Relaxed surfaces of Ba4Mn2Ti2O11 (P42/mmc)

Miller indices refer to the conventional cell with roughly a = 8.1 Å, c = 7.9 Å. A slab's termination, or an adsorbate's site, needn't be the most stable one. Unless it was free, the lattice is the bulk crystal's, which may come from another functional.

A (211) slab (32 Ba, 16 Mn, 88 O and 16 Ti atoms), relaxed in r2SCAN with the first 46 atoms held:
152
Lattice="11.238 0 0 0.2096 13.8048 0 0 0 28.8608" pbc="T T F"
O 0.21 5.557 12.111
O 4.283 3.251 12.73
O 7.209 3.341 12.795
O 10.051 3.37 12.816
O 1.693 10.245 12.796
O 4.493 10.238 12.791
O 7.313 10.244 12.795
O 10.118 10.243 12.794
Ba 0.14 1.007 13.621
Ba 5.793 1.034 13.641
O 8.586 1.037 13.608
O 2.967 1.063 13.572
Mn 0.21 4.486 13.612
Mn 5.829 4.486 13.612
O 3.071 7.934 13.615
Ba 5.864 7.937 13.583
Ba 0.279 7.964 13.602
Ti 0.314 11.388 13.612
Mn 5.933 11.388 13.612
O 8.69 7.909 13.651
O 1.606 5.601 14.408
O 4.449 5.63 14.429
O 1.748 12.534 14.43
O 4.553 12.532 14.429
O 7.373 12.538 14.433
O 10.174 12.531 14.428
O 7.375 5.721 14.493
O 0.21 3.415 15.113
Ti 3.071 6.772 15.244
Mn 8.69 6.772 15.244
O 0.314 10.231 15.234
Ba 3.107 10.224 15.215
Ba 8.76 10.251 15.234
Ti 3.176 13.675 15.244
Ti 8.795 13.675 15.244
Ba 3.036 3.321 15.273
O 5.829 3.314 15.254
Ba 8.621 3.294 15.253
O 5.933 10.13 15.375
O 10.006 7.823 15.994
O 1.59 1.012 16.059
O 4.395 1.01 16.058
O 7.207 1.013 16.06
O 10.008 1.006 16.055
O 1.694 7.914 16.059
O 4.537 7.943 16.08
O 8.545 3.483 7.571
O 8.546 10.473 7.593
O 2.945 10.6 7.619
O 3.006 3.554 7.68
Ba 8.852 1.166 8.561
Ba 8.728 8.036 8.575
Ba 2.897 8.131 8.559
Ba 2.7 1.196 8.658
O 5.81 8.064 8.818
O 0.114 1.125 8.95
Ti 8.537 4.553 8.944
O 0.183 8.071 8.913
Mn 8.932 11.391 8.949
Ti 2.953 4.622 9.042
Ti 3.15 11.583 9.008
O 9.954 5.595 9.335
O 4.74 12.569 9.296
O 1.538 5.712 9.384
O 7.133 5.66 9.422
O 4.396 5.699 9.474
O 10.138 12.661 9.472
O 1.73 12.662 9.551
Ti 5.807 6.925 10.126
Mn 0.185 6.878 10.239
O 8.575 3.302 10.326
O 3.154 10.283 10.316
O 8.684 10.273 10.317
Ba 0.109 3.421 10.373
O 2.831 3.392 10.435
Ba 5.93 10.231 10.399
Ba 0.313 10.274 10.406
Mn 0.328 13.793 10.363
Ba 5.741 3.388 10.495
Mn 5.916 13.655 10.451
O 4.334 1.09 10.857
O 7.204 1.018 11.014
O 7.306 7.95 11.139
O 1.48 1.112 11.226
O 9.958 1.054 11.194
O 1.768 8.034 11.185
O 4.482 7.955 11.18
O 10.028 7.955 11.208
Mn 3.032 2.097 11.949
Ti 8.574 2.126 12.011
Ba 8.564 5.656 11.995
Ti 3.084 9.036 12.012
Ti 8.699 8.994 12.045
O 0.311 12.531 11.996
O 5.974 12.485 11.982
Ba 8.77 12.528 12.05
O 5.827 5.534 12.058
Ba 3.065 5.706 12.052
Ba 3.123 12.602 12.057
Ti 5.821 2.204 16.847
Ba 0.276 5.519 16.847
Ba 5.879 5.554 16.813
O 3.046 5.684 16.822
O 8.711 5.686 16.754
Mn 0.262 9.037 16.818
Ba 6.04 12.429 16.769
O 8.795 12.541 16.801
Mn 0.206 2.158 16.868
Ba 0.336 12.471 16.871
O 3.162 12.581 16.863
Mn 5.864 9.103 16.956
O 10.23 10.132 17.647
O 7.234 3.248 17.691
O 1.585 3.266 17.731
O 4.449 3.304 17.66
O 10.091 3.252 17.697
O 7.41 10.065 17.663
O 4.593 10.149 18.13
O 1.845 10.356 18.145
Ba 8.596 0.897 18.437
Ba 3.149 7.849 18.397
O 5.988 7.835 18.404
Mn 3.306 11.387 18.427
Ba 2.973 1.019 18.47
Ba 8.7 7.773 18.534
O 0.3 7.897 18.522
O 5.792 1.087 18.631
Ti 8.808 11.194 18.613
O 0.222 0.853 18.699
Ti 3.084 4.348 18.678
Ti 8.708 4.252 18.704
O 7.31 5.421 19.35
O 4.51 5.504 19.318
O 7.411 12.337 19.313
O 1.737 5.572 19.438
O 10.265 12.316 19.354
O 10.106 5.505 19.452
O 4.171 12.505 19.678
Mn 5.872 13.349 19.795
Ti 0.297 6.622 19.859
Mn 5.962 6.582 19.891
O 8.665 3.093 20.024
O 3.121 3.192 20.021
O 8.839 10.039 19.995
Ba 5.866 3.297 20.132
Mn 11.364 13.626 20.144
Ba 0.303 3.114 20.28
Ba 0.157 9.996 20.259
Ba 6.219 10.01 20.255
O 6.513 7.681 21.089
O 0.356 7.63 21.262
O 0.377 0.827 21.442

A (112) slab (32 Ba, 16 Mn, 88 O and 16 Ti atoms), relaxed in r2SCAN with the first 64 atoms held:
152
Lattice="11.3423 0 0 0 13.8064 0 0 0 30.3544" pbc="T T F"
O 7.08 3.331 12.747
O 1.383 3.352 12.732
O 10.039 3.417 12.687
O 9.933 10.234 12.747
O 4.288 10.255 12.732
O 6.975 10.321 12.687
O 4.25 3.321 12.754
O 1.421 10.224 12.754
Ti 2.836 2.159 13.56
Mn 8.507 2.159 13.56
Ba 2.869 5.611 13.56
O 5.671 5.611 13.56
Ba 8.473 5.611 13.56
Ti 2.836 9.062 13.56
Mn 8.507 9.062 13.56
O 0 12.514 13.56
Ba 2.802 12.514 13.56
Ba 8.54 12.514 13.56
O 6.975 0.901 14.434
O 1.421 0.997 14.367
O 4.288 0.966 14.388
O 9.933 0.987 14.374
O 10.039 7.804 14.434
O 1.383 7.869 14.388
O 4.25 7.9 14.367
O 7.08 7.89 14.374
Ba 0 3.254 15.196
O 2.836 3.28 15.176
Ba 5.671 3.309 15.158
O 8.507 3.282 15.179
Mn 0 6.733 15.177
Ti 5.671 6.733 15.177
Ba 0 10.212 15.158
O 2.836 10.183 15.176
Ba 5.671 10.157 15.196
O 8.507 10.185 15.179
Ti 0 13.636 15.177
Mn 5.671 13.636 15.177
O 1.304 5.662 15.921
O 4.367 12.565 15.921
O 4.262 5.575 15.981
O 7.092 5.565 15.987
O 9.959 5.596 15.966
O 1.409 12.478 15.981
O 7.055 12.499 15.966
O 9.921 12.469 15.987
O 0 0.952 16.794
Ba 2.802 0.952 16.794
Ba 8.54 0.952 16.794
Mn 2.836 4.403 16.794
Ti 8.507 4.403 16.794
Ba 2.869 7.855 16.794
O 5.671 7.855 16.794
Ba 8.473 7.855 16.794
Mn 2.836 11.306 16.794
Ti 8.507 11.306 16.794
O 1.409 3.231 17.607
O 7.055 3.21 17.622
O 9.921 3.241 17.601
O 4.262 10.134 17.607
O 7.092 10.144 17.601
O 9.959 10.113 17.622
O 4.367 3.145 17.667
O 1.304 10.048 17.667
O 10.07 10.075 8.042
O 1.38 10.297 8.187
O 10.14 3.194 8.272
Ba 11.219 5.468 8.314
Ba 11.165 12.449 8.393
O 1.303 3.399 8.518
Mn 0.08 2.139 8.842
O 8.588 5.64 8.842
Ti 0.068 9.227 8.784
O 8.453 12.634 8.923
O 1.559 0.796 9.451
O 1.554 7.735 9.452
O 9.961 7.819 9.583
O 10.026 0.931 9.655
Ba 8.332 3.278 10.026
Ba 3.063 3.291 10.223
Ba 8.554 10.214 10.183
Ti 8.777 6.544 10.292
Ba 2.803 10.206 10.265
O 5.694 3.277 10.415
Ti 8.723 13.543 10.364
Mn 2.644 6.702 10.53
O 11.317 10.093 10.452
Mn 2.637 13.604 10.55
O 1.365 5.419 11.014
O 4.17 5.715 11.022
O 1.335 12.336 10.986
O 4.174 12.53 11.067
O 10.044 5.5 11.166
O 7.108 5.674 11.158
O 9.929 12.416 11.164
O 6.974 12.591 11.298
Ti 5.774 4.442 11.796
O 2.87 1.085 11.939
Mn 0.034 4.341 11.856
Ba 11.293 7.907 11.934
O 2.878 8.033 11.923
Mn 5.661 11.429 11.918
Ba 11.301 0.996 12.014
Ba 5.704 1.085 11.954
O 8.46 1.076 11.96
Ba 5.724 7.827 12.032
O 8.473 8.01 11.962
Ti 11.336 11.278 11.984
Ba 5.629 5.566 18.341
Ba 0.052 12.542 18.322
Ba 0.032 5.478 18.401
O 2.789 5.486 18.393
O 8.541 5.477 18.416
Mn 11.332 8.94 18.437
Ti 5.665 9.091 18.371
O 8.55 12.334 18.432
O 2.801 12.359 18.392
Ba 5.623 12.464 18.422
Mn 5.706 2.221 18.499
Ti 0.105 2.121 18.558
O 1.303 7.777 19.057
O 1.436 0.889 19.196
O 4.371 1.065 19.194
O 4.258 7.953 19.19
O 9.841 0.845 19.335
O 7.036 1.131 19.321
O 9.844 7.838 19.288
O 7.005 8.032 19.369
Mn 8.307 6.764 19.805
Mn 8.316 13.665 19.825
O 0.023 3.285 19.939
O 5.645 10.276 19.903
Ti 3.05 6.827 19.989
Ti 3.104 0.019 20.062
Ba 8.734 3.269 20.127
Ba 8.475 10.161 20.089
Ba 2.883 10.156 20.172
Ba 2.66 3.284 20.331
O 4.351 5.63 20.698
O 4.288 12.551 20.772
O 7.227 5.765 20.904
O 7.223 12.634 20.904
O 2.782 7.736 21.432
O 2.913 0.921 21.514
Mn 5.745 4.422 21.51
Ti 5.741 11.141 21.571
O 6.964 3.154 21.817
Ba 5.537 1.093 22.048
Ba 5.493 7.919 21.96
O 4.464 3.374 22.095
O 7.051 10.07 22.167
O 4.399 10.295 22.313

A (211) slab (32 Ba, 16 Mn, 88 O and 16 Ti atoms), relaxed in r2SCAN with the first 58 atoms held:
152
Lattice="11.238 0 0 0.2096 13.8048 0 0 0 29.5404" pbc="T T F"
Ba 0.14 3.365 12.636
O 8.69 10.295 12.625
O 2.967 3.336 12.704
Ba 5.793 3.392 12.655
O 8.586 3.362 12.668
Mn 0.21 6.816 12.665
Ti 5.829 6.816 12.665
Ba 5.864 10.24 12.674
Ba 0.279 10.266 12.694
O 3.071 10.269 12.661
Mn 0.314 13.718 12.665
Mn 5.933 13.718 12.665
O 7.12 1.029 13.461
O 1.651 1.148 13.546
O 9.963 1.057 13.481
O 1.649 7.966 13.486
O 4.45 7.959 13.481
O 7.263 7.961 13.482
O 10.068 7.96 13.481
O 5.933 12.647 14.165
Mn 2.967 2.199 14.297
Ti 8.586 2.199 14.297
Ba 3.036 5.678 14.287
O 5.829 5.658 14.286
Ba 8.621 5.651 14.268
Ti 3.071 9.102 14.297
Ti 8.69 9.102 14.297
O 0.314 12.546 14.307
Ba 3.107 12.526 14.306
Ba 8.76 12.553 14.325
O 0.21 5.557 14.428
O 4.283 3.251 15.047
O 7.209 3.341 15.112
O 10.051 3.37 15.132
O 1.693 10.245 15.113
O 4.493 10.238 15.108
O 7.313 10.244 15.112
O 10.118 10.243 15.111
Ba 0.14 1.007 15.938
O 8.586 1.037 15.925
O 2.967 1.063 15.889
Mn 0.21 4.486 15.929
Mn 5.829 4.486 15.929
O 3.071 7.934 15.932
Ba 5.864 7.937 15.9
Ba 0.279 7.964 15.919
Ti 0.314 11.388 15.929
Mn 5.933 11.388 15.929
Ba 5.793 1.034 15.957
O 8.69 7.909 15.968
O 1.606 5.601 16.725
O 4.449 5.63 16.745
O 1.748 12.534 16.746
O 4.553 12.532 16.745
O 7.373 12.538 16.75
O 10.174 12.531 16.745
O 7.375 5.721 16.81
O 0.21 3.415 17.429
O 0.047 1.363 8.209
O 0.206 8.241 8.201
Ba 0.182 5.89 9.288
Ba 11.373 12.736 9.311
Ba 5.798 5.664 9.428
Ba 5.879 12.551 9.36
O 3.018 5.844 9.519
O 8.566 5.874 9.52
Mn 0.248 9.297 9.507
O 3.071 12.777 9.54
Ti 0.136 2.373 9.601
Mn 5.791 2.38 9.705
Mn 5.848 9.312 9.697
O 8.424 12.798 9.699
O 10.114 10.324 9.876
O 1.586 3.448 10.038
O 7.23 3.513 10.118
O 9.975 3.472 10.071
O 4.37 10.413 10.115
O 1.573 10.465 10.144
O 4.326 3.467 10.165
O 7.226 10.465 10.256
O 0.246 8.055 10.836
Ti 2.974 11.548 10.822
Ti 2.957 4.685 10.854
Ti 8.622 4.703 10.855
O 5.836 7.864 10.926
Mn 8.765 11.474 10.925
O 5.785 0.942 10.998
O 0.128 1.116 10.962
Ba 2.893 1.138 11.023
Ba 8.714 8.096 11.022
Ba 8.578 1.153 11.055
Ba 2.98 8.069 11.055
O 1.556 5.699 11.836
O 4.432 5.7 11.841
O 10.069 5.733 11.814
O 10.042 12.579 11.784
O 7.189 5.683 11.855
O 1.659 12.676 11.878
O 4.624 12.683 11.869
Ba 8.577 3.279 17.474
O 5.829 3.384 17.521
Ti 3.042 6.788 17.54
Ba 3.097 10.208 17.527
Ba 8.751 10.15 17.479
Ti 8.757 13.728 17.515
Ti 3.167 13.757 17.473
Ba 3.064 3.349 17.618
Mn 8.648 6.849 17.601
O 0.305 10.262 17.562
O 5.86 10.271 17.663
O 10.18 7.856 18.324
O 1.536 0.875 18.397
O 4.318 1.015 18.368
O 7.214 1.004 18.359
O 1.693 7.905 18.38
O 9.968 0.92 18.451
O 4.494 7.986 18.541
O 7.37 7.855 18.746
Mn 0.212 2.147 19.109
O 8.887 5.509 19.11
O 3.099 5.622 19.123
Ba 5.934 5.637 19.081
Mn 5.976 9.08 19.06
Ba 0.255 12.452 19.097
Ba 5.933 12.551 19.105
Mn 0.282 8.946 19.193
O 8.707 12.474 19.214
O 3.302 12.448 19.294
Ti 5.775 2.16 19.371
Ba 0.434 5.469 19.43
O 1.557 3.005 19.929
O 1.714 10.106 20.048
O 10.101 10.109 20.016
O 4.415 3.259 20.099
O 7.237 3.264 20.083
O 10.101 3.05 20.18
O 7.082 10.197 20.237
Ti 8.755 4.276 20.486
Ti 8.668 11.171 20.532
O 0.262 7.882 20.627
O 5.803 0.94 20.671
Mn 2.632 11.532 20.671
Ba 2.995 1.092 20.849
Ti 3.416 4.82 20.809
Ba 8.446 0.823 20.913
Ba 8.958 7.71 20.91
Ba 2.769 7.864 21.144
O 4.613 5.972 21.349
O 1.968 5.4 21.608
O 1.925 12.755 21.611
O 8.804 5.303 21.863
O 8.771 12.194 21.913

A (101) slab (16 Ba, 8 Mn, 44 O and 8 Ti atoms, net moment 0.5 μB), relaxed in r2SCAN with the first 31 atoms held:
76
Lattice="8.0202 0 0 0 11.238 0 0 0 27.0361" pbc="T T F"
Mn 0 2.652 12.112
O 2.018 2.652 12.112
Ti 4.01 2.652 12.112
O 6.003 2.652 12.112
Ba 2.029 5.445 12.129
Ba 5.992 5.445 12.129
Mn 0 8.271 12.112
O 1.844 8.271 12.112
Mn 4.01 8.271 12.112
O 6.176 8.271 12.112
Ba 2.029 11.098 12.096
Ba 5.992 11.098 12.096
O 4.01 1.218 13.52
O 0 4.032 13.518
O 4.01 4.031 13.517
O 4.01 6.832 13.525
O 0 6.875 13.483
O 4.01 9.651 13.518
O 0 1.106 13.63
Ba 2.029 2.617 14.905
Ba 5.992 2.617 14.905
Ti 0 5.409 14.921
O 2.001 5.409 14.921
Ti 4.01 5.409 14.921
O 6.02 5.409 14.921
Ba 2.029 8.202 14.938
Ba 5.992 8.202 14.938
Mn 0 11.028 14.921
O 1.957 11.028 14.921
Ti 4.01 11.028 14.921
O 6.064 11.028 14.921
O 4.01 1.342 8.146
O 4.01 6.854 8.085
O 0 9.623 8.196
O 1.948 5.379 9.221
O 6.072 5.379 9.221
Ba 2.016 8.268 9.235
Ba 6.004 8.268 9.235
Ti 4.01 0.083 9.343
Ba 1.999 2.662 9.331
Ba 6.021 2.662 9.331
O 2.015 11.092 9.313
O 6.005 11.092 9.313
Ti 4.01 5.681 9.352
Ti 0 10.838 9.438
Mn 0 5.447 9.512
O 0 7.033 10.413
O 4.01 3.902 10.567
O 0 4.008 10.646
O 0 1.362 10.654
O 4.01 9.539 10.655
O 4.01 1.197 10.794
O 4.01 6.806 10.784
O 0 9.793 10.92
O 4.01 4.016 16.161
O 0 6.705 16.322
O 4.01 9.562 16.285
O 4.01 1.057 16.371
O 0 4.002 16.371
O 0 9.79 16.366
O 4.01 6.71 16.463
Mn 0 8.199 17.52
O 1.944 2.527 17.612
O 6.076 2.527 17.612
Mn 4.01 2.669 17.646
Mn 0 2.507 17.707
Ba 2.066 5.287 17.717
Ba 5.955 5.287 17.717
Ti 4.01 8.401 17.706
O 1.957 8.137 17.811
O 6.063 8.137 17.811
Ba 2.054 11.036 17.918
Ba 5.966 11.036 17.918
O 0 0.998 18.623
O 4.01 3.969 18.823
O 4.01 9.561 19.003

A (100) slab (16 Ba, 8 Mn, 44 O and 8 Ti atoms, net moment 1.1 μB), relaxed in r2SCAN with the first 38 atoms held:
76
Lattice="7.872 0 0 0 8.0202 0 0 0 29.9966" pbc="T T F"
Mn 0 0 11.91
O 1.97 0 11.91
Ti 3.936 0 11.91
O 5.902 0 11.91
O 0 2.018 11.91
O 3.936 2.001 11.91
Ti 0 4.01 11.91
O 1.968 4.01 11.91
Ti 3.936 4.01 11.91
O 5.904 4.01 11.91
O 0 6.003 11.91
O 3.936 6.02 11.91
Ba 1.968 2.029 13.892
Ba 5.904 2.029 13.892
O 0 4.01 13.92
O 3.936 4.01 13.903
Ba 1.968 5.992 13.892
Ba 5.904 5.992 13.892
O 3.936 0 13.964
O 0 0 14.076
Mn 0 0 15.92
Mn 3.936 0 15.92
O 3.936 1.844 15.92
O 0 1.957 15.92
Ti 0 4.01 15.92
O 1.966 4.01 15.92
Mn 3.936 4.01 15.92
O 5.906 4.01 15.92
O 0 6.064 15.92
O 3.936 6.176 15.92
O 0 0 17.764
O 3.936 0 17.877
Ba 1.968 2.029 17.949
Ba 5.904 2.029 17.949
O 0 4.01 17.921
O 3.936 4.01 17.938
Ba 1.968 5.992 17.949
Ba 5.904 5.992 17.949
O 3.936 1.831 7.846
O 1.897 4.01 7.844
Mn 3.936 4.01 7.835
O 5.975 4.01 7.844
O 3.936 6.189 7.846
O 0 1.875 7.857
O 0 6.145 7.857
Mn 0 0 8.001
Mn 3.936 0 8.046
Ti 0 4.01 7.979
O 0 0 9.814
O 3.936 0 9.889
Ba 1.991 2.058 9.85
Ba 5.881 2.058 9.85
O 0 4.01 9.853
Ba 1.991 5.962 9.85
Ba 5.881 5.962 9.85
O 3.936 4.01 10.01
O 1.946 0 19.927
O 5.926 0 19.927
Mn 0 0 19.967
Ti 3.936 0 19.975
O 0 2.03 19.958
O 3.936 1.997 19.966
Ti 0 4.01 19.989
O 1.972 4.01 19.952
Ti 3.936 4.01 19.974
O 5.9 4.01 19.952
O 0 5.99 19.958
O 3.936 6.023 19.966
O 0 0 21.838
Ba 1.951 1.996 21.83
Ba 5.921 1.996 21.83
Ba 1.951 6.024 21.83
Ba 5.921 6.024 21.83
O 3.936 0 21.861
O 0 4.01 21.899
O 3.936 4.01 21.876
